Relaxed structures from a DFT study of B on Si's site next to interstitial H in Si (Fd-3m)

They can include metastable forms, forms that only their symmetry keeps from distorting, and reference structures, such as a clean host or a free molecule. Many lattices were held, and may come from another functional. Learned potentials proposed many of the starting structures, and made any amorphous part.

A supercell with the defect (1 B, 1 H and 63 Si atoms), relaxed in r2SCAN:
65
Lattice="10.8884 0 0 0 0 10.8885 0 -10.8885 0" pbc="T T T"
H 5.303 -0.141 0.001
Si 3.484 -1.96 0.522
Si 0.686 -10.209 0.68
Si 3.4 -7.49 0.665
Si 8.865 -7.468 0.692
Si 0.692 -4.752 0.676
Si 6.123 -4.757 0.68
Si 8.843 -2.045 0.665
Si 6.284 -10.048 0.825
Si 10.219 -8.847 2.041
Si 2.047 -6.124 2.032
Si 7.486 -6.113 2.041
Si 4.748 -3.362 1.982
Si 10.209 -3.398 2.032
Si 2.082 -0.696 1.982
Si 4.746 -8.807 2.082
Si 7.526 -0.698 2.082
Si 3.398 -10.229 3.399
Si 8.871 -10.196 3.431
Si 0.687 -7.484 3.403
Si 6.137 -7.462 3.431
Si 8.848 -4.758 3.402
Si 3.41 -4.748 3.378
Si 0.695 -2.034 3.378
Si 6.104 -2.046 3.399
Si 2.037 -3.407 4.744
Si 2.046 -8.853 4.758
Si 7.487 -8.846 4.78
Si 4.757 -6.109 4.779
Si 10.209 -6.124 4.759
Si 7.48 -3.399 4.758
Si 4.762 -0.683 4.77
Si 10.223 -0.687 4.779
Si 0.696 -10.213 6.138
Si 6.121 -10.211 6.137
Si 3.407 -7.513 6.141
Si 8.851 -7.482 6.132
Si 0.678 -4.765 6.12
Si 6.12 -4.748 6.138
Si 3.389 -2.055 6.118
Si 8.819 -2.037 6.14
Si 4.743 -8.903 7.526
Si 10.214 -8.85 7.485
Si 2.038 -6.138 7.476
Si 7.483 -6.119 7.485
Si 4.755 -3.387 7.497
Si 10.194 -3.406 7.476
Si 2.057 -0.689 7.497
Si 7.43 -0.701 7.526
Si 8.848 -10.227 8.834
Si 6.106 -7.485 8.835
Si 3.393 -4.773 8.833
Si 0.671 -2.051 8.833
Si 3.485 -10.366 8.94
Si 0.7 -7.51 8.853
Si 8.822 -4.744 8.853
Si 5.966 -1.959 8.94
B 4.58 -0.864 10.026
Si 2.084 -8.901 10.195
Si 7.525 -8.808 10.168
Si 4.764 -6.118 10.204
Si 10.221 -6.112 10.196
Si 2.052 -3.393 10.188
Si 7.432 -3.36 10.195
Si 10.215 -0.681 10.204

A supercell with the defect (1 B, 1 H and 63 Si atoms), relaxed in HSE06:
65
Lattice="10.8884 0 0 0 0 10.8885 0 -10.8885 0" pbc="T T T"
H 5.3 -0.143 0.009
Si 3.485 -1.959 0.519
Si 0.686 -10.21 0.68
Si 3.398 -7.489 0.665
Si 8.863 -7.469 0.69
Si 0.692 -4.753 0.676
Si 6.122 -4.758 0.68
Si 8.844 -2.046 0.665
Si 6.284 -10.048 0.826
Si 10.219 -8.847 2.04
Si 2.046 -6.123 2.032
Si 7.486 -6.113 2.04
Si 4.747 -3.361 1.981
Si 10.21 -3.398 2.032
Si 2.083 -0.697 1.981
Si 4.744 -8.804 2.084
Si 7.528 -0.7 2.083
Si 3.397 -10.23 3.399
Si 8.871 -10.196 3.431
Si 0.686 -7.485 3.402
Si 6.136 -7.462 3.431
Si 8.848 -4.758 3.402
Si 3.409 -4.748 3.378
Si 0.696 -2.035 3.378
Si 6.103 -2.047 3.398
Si 2.037 -3.407 4.745
Si 2.045 -8.853 4.757
Si 7.487 -8.846 4.779
Si 4.757 -6.108 4.779
Si 10.209 -6.124 4.759
Si 7.479 -3.399 4.757
Si 4.762 -0.682 4.769
Si 10.224 -0.688 4.779
Si 0.697 -10.214 6.139
Si 6.121 -10.212 6.137
Si 3.406 -7.514 6.14
Si 8.85 -7.483 6.132
Si 0.677 -4.766 6.12
Si 6.119 -4.747 6.139
Si 3.389 -2.055 6.118
Si 8.819 -2.038 6.14
Si 4.742 -8.902 7.525
Si 10.214 -8.849 7.485
Si 2.038 -6.138 7.476
Si 7.483 -6.119 7.485
Si 4.756 -3.385 7.499
Si 10.194 -3.406 7.476
Si 2.06 -0.688 7.499
Si 7.43 -0.702 7.525
Si 8.848 -10.228 8.833
Si 6.104 -7.485 8.833
Si 3.391 -4.773 8.833
Si 0.671 -2.053 8.833
Si 3.487 -10.366 8.942
Si 0.7 -7.511 8.853
Si 8.822 -4.744 8.853
Si 5.967 -1.957 8.942
B 4.587 -0.858 10.031
Si 2.085 -8.9 10.194
Si 7.526 -8.806 10.163
Si 4.763 -6.117 10.203
Si 10.221 -6.112 10.196
Si 2.052 -3.392 10.189
Si 7.432 -3.36 10.194
Si 10.216 -0.681 10.203

A supercell with the defect (1 B, 1 H and 63 Si atoms), relaxed in PBEsol:
65
Lattice="10.8884 0 0 0 0 10.8885 0 -10.8885 0" pbc="T T T"
H 5.238 -0.204 0.114
Si 3.48 -1.964 0.504
Si 0.688 -10.209 0.679
Si 3.401 -7.488 0.663
Si 8.859 -7.474 0.689
Si 0.69 -4.753 0.677
Si 6.124 -4.756 0.679
Si 8.845 -2.044 0.663
Si 6.296 -10.036 0.824
Si 10.218 -8.848 2.039
Si 2.047 -6.124 2.031
Si 7.485 -6.114 2.038
Si 4.741 -3.36 1.974
Si 10.209 -3.396 2.031
Si 2.085 -0.703 1.974
Si 4.748 -8.801 2.085
Si 7.531 -0.696 2.084
Si 3.399 -10.235 3.391
Si 8.876 -10.194 3.435
Si 0.686 -7.484 3.399
Si 6.139 -7.457 3.435
Si 8.849 -4.759 3.399
Si 3.411 -4.748 3.377
Si 0.697 -2.033 3.377
Si 6.098 -2.045 3.391
Si 2.048 -8.856 4.749
Si 2.037 -3.407 4.742
Si 7.477 -3.397 4.749
Si 7.487 -8.846 4.781
Si 4.757 -6.104 4.783
Si 10.21 -6.123 4.758
Si 4.763 -0.682 4.769
Si 10.229 -0.687 4.784
Si 0.706 -10.212 6.14
Si 6.121 -10.211 6.138
Si 3.407 -7.517 6.135
Si 8.852 -7.481 6.131
Si 0.679 -4.765 6.118
Si 6.121 -4.738 6.14
Si 3.39 -2.054 6.117
Si 8.816 -2.038 6.135
Si 4.737 -8.905 7.526
Si 10.219 -8.847 7.482
Si 2.039 -6.141 7.47
Si 7.485 -6.114 7.482
Si 4.759 -3.376 7.504
Si 10.192 -3.405 7.47
Si 2.068 -0.685 7.504
Si 7.428 -0.707 7.525
Si 8.853 -10.231 8.824
Si 6.102 -7.48 8.824
Si 3.394 -4.775 8.826
Si 0.669 -2.05 8.826
Si 0.703 -7.51 8.853
Si 8.823 -4.741 8.853
Si 3.497 -10.369 8.955
Si 5.964 -1.947 8.955
B 4.595 -0.849 10.044
Si 7.524 -8.808 10.147
Si 2.087 -8.901 10.193
Si 4.765 -6.115 10.202
Si 10.219 -6.113 10.195
Si 2.046 -3.398 10.178
Si 7.432 -3.357 10.193
Si 10.217 -0.68 10.202

A supercell with the defect (1 B, 1 H and 63 Si atoms), relaxed in RPBE:
65
Lattice="10.8884 0 0 0 0 10.8885 0 -10.8885 0" pbc="T T T"
H 5.297 -0.146 0.015
Si 3.487 -1.957 0.515
Si 0.687 -10.209 0.68
Si 3.4 -7.489 0.663
Si 8.865 -7.467 0.691
Si 0.692 -4.752 0.677
Si 6.123 -4.756 0.679
Si 8.844 -2.044 0.663
Si 6.298 -10.035 0.833
Si 10.219 -8.848 2.041
Si 2.046 -6.125 2.032
Si 7.485 -6.114 2.041
Si 4.743 -3.361 1.978
Si 10.208 -3.398 2.032
Si 2.083 -0.701 1.978
Si 4.743 -8.803 2.086
Si 7.529 -0.701 2.086
Si 3.396 -10.234 3.397
Si 8.872 -10.195 3.433
Si 0.686 -7.484 3.402
Si 6.137 -7.46 3.433
Si 8.848 -4.758 3.401
Si 3.411 -4.749 3.377
Si 0.695 -2.033 3.377
Si 6.099 -2.048 3.397
Si 2.036 -3.408 4.743
Si 2.045 -8.855 4.756
Si 7.485 -8.847 4.782
Si 4.756 -6.108 4.781
Si 10.209 -6.124 4.759
Si 7.478 -3.399 4.756
Si 4.761 -0.683 4.771
Si 10.225 -0.689 4.781
Si 0.699 -10.213 6.139
Si 6.12 -10.212 6.139
Si 3.407 -7.516 6.139
Si 8.851 -7.482 6.132
Si 0.678 -4.766 6.119
Si 6.119 -4.745 6.139
Si 3.388 -2.056 6.117
Si 8.817 -2.037 6.139
Si 4.738 -8.905 7.528
Si 10.215 -8.849 7.485
Si 2.037 -6.14 7.474
Si 7.483 -6.118 7.485
Si 4.756 -3.385 7.5
Si 10.193 -3.407 7.474
Si 2.06 -0.688 7.499
Si 7.427 -0.706 7.527
Si 8.849 -10.23 8.83
Si 6.103 -7.483 8.83
Si 3.391 -4.774 8.831
Si 0.67 -2.052 8.831
Si 3.488 -10.37 8.945
Si 0.702 -7.511 8.854
Si 8.822 -4.742 8.854
Si 5.962 -1.956 8.945
B 4.589 -0.856 10.035
Si 2.086 -8.902 10.193
Si 7.529 -8.804 10.158
Si 4.764 -6.116 10.203
Si 10.222 -6.11 10.194
Si 2.051 -3.393 10.188
Si 7.431 -3.358 10.193
Si 10.216 -0.68 10.203
